Relaxed structures: In0.3125Ga0.6875P/Hg0.25Zn0.75Se on Ge(110)

Each layer is strained to the substrate's lattice, and an alloy is one quasirandom cell.

A superlattice of the two layers (Ga22Hg8In10P32Se32Zn24), relaxed in r2SCAN:
128
Lattice="7.9903 0 0 0 11.3 0 0 0 32.2977" pbc="T T T"
P 1.989 9.872 0.874
In 4.008 0.021 1.021
In 7.966 0.029 0.999
P 5.979 4.246 0.993
P 2.002 4.277 0.968
Ga 4.007 5.567 1.044
P 5.99 9.785 0.973
Ga 7.967 5.566 1.07
P 7.989 1.664 2.916
Ga 2.012 2.958 2.934
P 4.089 7.006 2.911
P 7.89 7.035 2.933
Ga 5.97 8.438 2.905
In 2.012 8.451 2.931
P 3.995 1.57 3.029
Ga 5.974 2.948 2.978
P 1.998 4.434 4.782
Ga 4.039 0.036 4.885
In 7.957 0.026 4.853
P 5.988 4.333 4.912
Ga 4.024 5.7 4.879
Ga 7.958 5.702 4.885
P 5.901 9.817 4.857
P 2.1 9.944 4.973
P 4.113 1.487 6.754
P 7.88 1.58 6.819
In 2.021 2.93 6.808
Ga 5.977 2.941 6.821
P 0.003 7.097 6.821
P 3.995 7.074 6.829
Ga 5.977 8.437 6.815
Ga 2.019 8.454 6.816
P 1.995 9.858 8.699
In 4.031 0.039 8.822
In 7.953 0.044 8.795
P 5.978 4.306 8.771
Ga 4.026 5.693 8.78
Ga 7.961 5.696 8.786
P 5.995 9.743 8.803
P 2.013 4.406 8.869
P 0.008 1.662 10.743
Ga 5.985 2.953 10.746
P 4.101 7.014 10.735
Ga 2.016 2.971 10.76
P 7.888 7.024 10.76
In 2.011 8.44 10.769
Ga 5.981 8.43 10.761
P 4.001 1.573 10.859
P 2.011 4.421 12.627
Ga 4.042 0.072 12.741
In 7.968 0.059 12.706
P 5.985 4.321 12.697
Ga 4.028 5.693 12.685
Ga 7.965 5.693 12.715
P 5.907 9.868 12.67
P 2.106 9.983 12.78
Ga 5.948 2.864 14.549
Ga 2.044 8.417 14.542
Ga 5.971 8.391 14.538
In 2.078 2.861 14.606
P 0.013 7.137 14.602
P 4.001 7.073 14.607
P 4.128 1.383 14.714
P 7.897 1.614 14.669
Hg 7.901 0.078 16.54
Se 5.983 4.315 16.545
Zn 7.965 5.813 16.535
Zn 4.021 5.809 16.57
Se 2.088 9.799 16.553
Zn 4.073 11.248 16.561
Se 2.004 4.419 16.716
Se 5.905 9.62 16.694
Se 4.007 1.073 18.75
Hg 5.971 2.844 18.746
Hg 2.043 2.829 18.831
Se 4.098 6.868 18.799
Se 7.874 6.871 18.781
Zn 5.979 8.379 18.843
Hg 1.99 8.452 18.826
Se 0.007 1.179 18.934
Zn 4.015 5.649 20.908
Zn 7.969 5.643 20.908
Se 5.988 9.767 20.894
Zn 4.028 11.234 20.911
Se 2.009 4.3 21.005
Se 5.98 4.253 20.974
Se 2.004 9.881 21.025
Zn 7.959 11.201 20.969
Se 7.983 1.478 22.825
Se 4.011 1.355 22.936
Zn 2.034 2.811 22.936
Zn 5.962 2.811 22.924
Se 4.003 6.996 22.939
Se 7.985 7.026 22.939
Zn 2.015 8.374 22.928
Zn 5.977 8.405 22.935
Se 5.99 4.23 24.9
Se 1.997 4.264 24.91
Se 2.089 9.785 24.879
Zn 4.024 11.216 24.941
Zn 4.01 5.638 24.984
Zn 7.971 5.643 24.972
Se 5.879 9.654 25.03
Hg 7.928 11.293 24.978
Se 3.993 1.09 27.077
Hg 2.053 2.877 27.143
Se 4.087 6.846 27.124
Se 7.88 6.878 27.1
Zn 5.966 8.379 27.136
Hg 1.999 8.465 27.136
Hg 5.939 2.871 27.155
Se 0.002 1.23 27.27
Zn 7.968 5.659 29.223
Se 5.986 9.724 29.222
Zn 4.024 11.195 29.203
Se 1.998 4.322 29.327
Zn 4.006 5.669 29.259
Zn 7.954 11.179 29.261
Se 5.981 4.288 29.357
Se 1.996 9.846 29.363
Se 4.001 1.479 31.109
Se 7.972 1.493 31.117
Se 3.993 7.017 31.313
Se 7.979 6.993 31.307
Zn 1.995 2.933 31.351
Zn 5.983 2.921 31.38
Zn 1.985 8.444 31.366
Zn 5.992 8.47 31.359
